Relaxed surfaces of K2Cr4O13 (Pc)

Miller indices refer to the conventional cell with roughly a = 8.6 Å, b = 7.5 Å, c = 9.3 Å, beta = 92.8°. A slab's termination, or an adsorbate's site, needn't be the most stable one. Unless it was free, the lattice is the bulk crystal's, which may come from another functional.

A (010) slab with H added as an adsorbate (8 Cr, 1 H, 4 K and 26 O atoms, net moment 1 μB), relaxed in r2SCAN with the first 26 atoms held:
39
Lattice="8.6502 0 0 -0.5005 9.2771 0 0 0 24.0929" pbc="T T F"
O 7.064 2.373 6.524
O 1.628 2.361 6.603
O 4.319 2.372 6.676
Cr 5.888 2.017 7.538
Cr 2.866 2.467 7.565
K 8.283 4.359 7.864
O 5.921 0.486 7.983
O 2.765 4.035 8.365
O 2.85 1.315 8.63
O 5.98 3.006 8.81
O 0.182 0.112 9.09
O 0.332 2.672 9.679
Cr 2.927 4.669 9.99
O 4.189 5.612 10.03
K 5.883 7.993 10.039
Cr 0.287 1.183 10.268
O 1.5 5.537 10.303
O 7.421 5.649 10.347
O 2.902 8.148 10.575
O 3.152 3.509 11.018
O 7.672 1.01 11.246
O 1.75 0.899 11.29
Cr 0.037 5.821 11.325
Cr 3.177 0.031 11.603
O 4.44 0.974 11.563
K 6.133 3.354 11.554
O 0.066 7.317 11.885
O -0.127 4.766 12.517
O 5.807 7.759 12.809
O 2.654 5.892 12.877
O 2.528 8.657 13.196
K -0.303 9.163 13.689
H 7.105 5.128 13.762
O 6.146 5.262 13.89
Cr 2.606 7.028 13.974
Cr 5.746 6.962 14.19
O 4.151 7.026 14.847
O 1.365 6.972 14.958
O 6.782 7.579 15.216

A (010) slab with H added as an adsorbate (8 Cr, 1 H, 4 K and 26 O atoms, net moment 1 μB), relaxed in r2SCAN with the first 26 atoms held:
39
Lattice="8.6502 0 0 -0.5005 9.2771 0 0 0 24.0929" pbc="T T F"
O 7.064 2.373 6.524
O 1.628 2.361 6.603
O 4.319 2.372 6.676
Cr 5.888 2.017 7.538
Cr 2.866 2.467 7.565
K 8.283 4.359 7.864
O 5.921 0.486 7.983
O 2.765 4.035 8.365
O 2.85 1.315 8.63
O 5.98 3.006 8.81
O 0.182 0.112 9.09
O 0.332 2.672 9.679
Cr 2.927 4.669 9.99
O 4.189 5.612 10.03
K 5.883 7.993 10.039
Cr 0.287 1.183 10.268
O 1.5 5.537 10.303
O 7.421 5.649 10.347
O 2.902 8.148 10.575
O 3.152 3.509 11.018
O 7.672 1.01 11.246
O 1.75 0.899 11.29
Cr 0.037 5.821 11.325
Cr 3.177 0.031 11.603
O 4.44 0.974 11.563
K 6.133 3.354 11.554
O 0.16 7.258 12.022
O -0.036 4.509 12.539
O 5.81 7.771 12.795
O 2.767 5.937 12.914
O 2.534 8.652 13.23
H 8.082 4.797 13.299
K -0.483 9.183 13.623
O 6.053 5.293 13.695
Cr 2.716 7.071 13.994
Cr 5.792 6.827 14.097
O 4.176 7.031 14.895
O 1.495 6.859 14.958
O 6.901 7.349 15.116

A (010) slab (8 Cr, 4 K and 26 O atoms), relaxed in r2SCAN with the first 26 atoms held:
38
Lattice="8.6502 0 0 -0.5005 9.2771 0 0 0 24.0929" pbc="T T F"
O 7.064 2.373 6.524
O 1.628 2.361 6.603
O 4.319 2.372 6.676
Cr 5.888 2.017 7.538
Cr 2.866 2.467 7.565
K 8.283 4.359 7.864
O 5.921 0.486 7.983
O 2.765 4.035 8.365
O 2.85 1.315 8.63
O 5.98 3.006 8.81
O 0.182 0.112 9.09
O 0.332 2.672 9.679
Cr 2.927 4.669 9.99
O 4.189 5.612 10.03
K 5.883 7.993 10.039
Cr 0.287 1.183 10.268
O 1.5 5.537 10.303
O 7.421 5.649 10.347
O 2.902 8.148 10.575
O 3.152 3.509 11.018
O 7.672 1.01 11.246
O 1.75 0.899 11.29
Cr 0.037 5.821 11.325
Cr 3.177 0.031 11.603
O 4.44 0.974 11.563
K 6.133 3.354 11.554
O 0.087 7.318 11.902
O -0.077 4.741 12.477
O 5.728 7.646 12.784
O 2.585 5.95 12.97
O 2.514 8.673 13.227
O 5.678 5.126 13.613
K 8.04 8.995 13.726
Cr 2.612 7.106 14.03
Cr 5.638 6.657 14.057
O 4.067 7.007 14.916
O 1.376 7.011 14.996
O 6.811 7.018 15.073

A (010) slab (8 Cr, 4 K and 26 O atoms), relaxed in HSE06+D4 with the first 26 atoms held:
38
Lattice="8.6502 0 0 -0.5005 9.2771 0 0 0 24.0929" pbc="T T F"
O 7.064 2.373 6.524
O 1.628 2.361 6.603
O 4.319 2.372 6.676
Cr 5.888 2.017 7.538
Cr 2.866 2.467 7.565
K 8.283 4.359 7.864
O 5.921 0.486 7.983
O 2.765 4.035 8.365
O 2.85 1.315 8.63
O 5.98 3.006 8.81
O 0.182 0.112 9.09
O 0.332 2.672 9.679
Cr 2.927 4.669 9.99
O 4.189 5.612 10.03
K 5.883 7.993 10.039
Cr 0.287 1.183 10.268
O 1.5 5.537 10.303
O 7.421 5.649 10.347
O 2.902 8.148 10.575
O 3.152 3.509 11.018
O 7.672 1.01 11.246
O 1.75 0.899 11.29
Cr 0.037 5.821 11.325
Cr 3.177 0.031 11.603
O 4.44 0.974 11.563
K 6.133 3.354 11.554
O 0.087 7.296 11.904
O -0.064 4.75 12.46
O 5.737 7.601 12.773
O 2.596 5.966 12.988
O 2.524 8.67 13.212
O 5.661 5.119 13.624
K 8.006 9.004 13.715
Cr 5.642 6.64 14.044
Cr 2.627 7.115 14.025
O 4.076 7.022 14.893
O 1.412 7.02 14.988
O 6.805 6.996 15.046

A (010) slab with H added as an adsorbate (8 Cr, 1 H, 4 K and 26 O atoms, net moment 1 μB), relaxed in HSE06+D4 with the first 26 atoms held:
39
Lattice="8.6502 0 0 -0.5005 9.2771 0 0 0 24.0929" pbc="T T F"
O 7.064 2.373 6.524
O 1.628 2.361 6.603
O 4.319 2.372 6.676
Cr 5.888 2.017 7.538
Cr 2.866 2.467 7.565
K 8.283 4.359 7.864
O 5.921 0.486 7.983
O 2.765 4.035 8.365
O 2.85 1.315 8.63
O 5.98 3.006 8.81
O 0.182 0.112 9.09
O 0.332 2.672 9.679
Cr 2.927 4.669 9.99
O 4.189 5.612 10.03
K 5.883 7.993 10.039
Cr 0.287 1.183 10.268
O 1.5 5.537 10.303
O 7.421 5.649 10.347
O 2.902 8.148 10.575
O 3.152 3.509 11.018
O 7.672 1.01 11.246
O 1.75 0.899 11.29
Cr 0.037 5.821 11.325
Cr 3.177 0.031 11.603
O 4.44 0.974 11.563
K 6.133 3.354 11.554
O 0.057 7.295 11.888
O -0.127 4.777 12.503
O 5.723 7.724 12.787
O 2.665 5.848 12.93
O 2.538 8.662 13.166
K -0.208 9.236 13.681
H 7.15 5.225 13.827
O 6.196 5.351 13.972
Cr 2.557 7.01 13.977
Cr 5.707 7.02 14.189
O 4.179 7.08 14.859
O 1.317 7.034 14.95
O 6.728 7.749 15.122
